Relaxed surfaces of HfTi5N4 (C2/m)

Miller indices refer to the conventional cell with roughly a = 13.0 Å, b = 3.0 Å, c = 6.2 Å, beta = 105.2°. A slab's termination, or an adsorbate's site, needn't be the most stable one. Unless it was free, the lattice is the bulk crystal's, which may come from another functional.

A (100) slab (2 Hf, 8 N and 10 Ti atoms), relaxed in r2SCAN with the first 7 atoms held:
20
Lattice="3.0553 0 0 0 6.1291 0 0 0 25.5628" pbc="T T F"
Ti 1.528 1.402 11.673
N 0 2.833 11.699
Ti 1.528 4.281 11.769
N 1.528 1.203 13.793
Hf 0 2.805 13.86
N 1.528 4.407 13.926
Ti 0 5.87 13.86
N 0 2.861 7.526
Hf 1.528 4.455 7.619
N 0 6.038 7.609
Ti 1.528 1.392 7.88
Ti 0 3.001 9.687
N 1.528 4.441 9.7
Ti 0 5.867 9.796
Ti 1.528 1.324 15.972
N 0 2.79 16.013
Ti 1.528 4.239 16.03
Ti 0 5.971 17.841
Ti 0 2.604 17.997
N 1.528 1.225 18.15

A (11-2) slab (5 Hf, 20 N and 25 Ti atoms), relaxed in r2SCAN:
50
Lattice="6.686 0 0 2.9198 8.1474 0 0 0 23.7942" pbc="T T F"
N 4.956 7.434 7.444
N 4.631 0.743 7.481
N 7.374 2.136 7.469
N 2.187 6.042 7.467
Hf 9.581 8.115 7.608
Ti 2.661 1.245 7.706
Ti 5.383 2.656 7.689
Ti 8.153 4.131 7.725
Ti 4.2 5.544 7.674
Ti 6.915 6.877 7.67
Ti 4.688 0.72 9.677
Hf 7.386 2.03 9.747
N 5.349 2.737 9.735
N 8.077 4.135 9.71
Ti 2.191 6.114 9.738
Ti 4.957 7.483 9.658
N 2.735 1.322 9.764
Ti 3.389 3.337 9.783
Ti 6.02 4.73 9.755
N 2.913 8.093 9.76
Ti 2.761 1.389 11.819
Ti 5.393 2.788 11.804
N 8.77 6.186 11.844
Ti 6.622 0.009 11.897
N 7.394 1.979 11.95
N 3.441 3.365 11.923
Hf 8.082 4.083 11.897
N 6.037 4.8 11.871
Ti 4.085 5.378 11.99
Ti 6.717 6.776 11.975
N 6.565 0.072 14.034
Ti 3.458 3.435 14.04
Ti 6.09 4.828 14.011
Hf 8.779 6.135 14.047
N 6.743 6.843 14.031
Ti 4.522 0.683 14.136
Ti 7.287 2.051 14.056
N 8.087 4.031 14.084
N 4.129 5.429 14.06
Ti 4.791 7.445 14.117
Ti 2.563 1.288 16.125
Ti 5.279 2.621 16.121
Ti 8.011 4.035 16.07
Ti 4.095 5.509 16.105
Ti 6.817 6.92 16.088
Hf 6.584 0.051 16.187
N 7.291 2.123 16.328
N 8.79 6.029 16.325
N 4.848 7.422 16.313
N 4.523 0.731 16.351
